Relaxed structures: RbCuAlN2

In RbCuAlN2, every Al atom was replaced by Sc, Ga or In. Each began in the structure of RbCuAlN2, and the atoms and the lattice relaxed within its symmetry.

RbCuAlN2 (P-4m2), spin-polarized, unstable to distortion according to a learned potential, relaxed in PBE (Quantum ESPRESSO):
{"group": "P-4m2", "cell": {"a": 3.681, "c": 6.337}, "sites": [["Al", "1b", 0.5, 0.5, 0], ["Cu", "1a", 0, 0, 0], ["N", "2g", 0, 0.5, 0.1177], ["Rb", "1d", 0, 0, 0.5]]}

RbCuScN2 (P-4m2), spin-polarized, relaxed in PBE (Quantum ESPRESSO):
{"group": "P-4m2", "cell": {"a": 3.855, "c": 6.387}, "sites": [["Cu", "1a", 0, 0, 0], ["N", "2g", 0, 0.5, 0.1303], ["Rb", "1d", 0, 0, 0.5], ["Sc", "1b", 0.5, 0.5, 0]]}

RbCuGaN2 (P-4m2), spin-polarized, unstable to distortion according to a learned potential, relaxed in PBE (Quantum ESPRESSO):
{"group": "P-4m2", "cell": {"a": 3.746, "c": 6.39}, "sites": [["Cu", "1a", 0, 0, 0], ["Ga", "1b", 0.5, 0.5, 0], ["N", "2g", 0, 0.5, 0.1283], ["Rb", "1d", 0, 0, 0.5]]}

RbCuInN2 (P-4m2), unstable to distortion according to a learned potential, relaxed in PBE (Quantum ESPRESSO):
{"group": "P-4m2", "cell": {"a": 3.982, "c": 6.427}, "sites": [["Cu", "1a", 0, 0, 0], ["In", "1b", 0.5, 0.5, 0], ["N", "2g", 0, 0.5, 0.1364], ["Rb", "1d", 0, 0, 0.5]]}

RbCuGaN2 (P-4m2), held on the lattice of RbCuAlN2, spin-polarized, relaxed in PBE (Quantum ESPRESSO):
{"group": "P-4m2", "cell": {"a": 3.684, "c": 6.347}, "sites": [["Cu", "1a", 0, 0, 0], ["Ga", "1b", 0.5, 0.5, 0], ["N", "2g", 0, 0.5, 0.1363], ["Rb", "1d", 0, 0, 0.5]]}
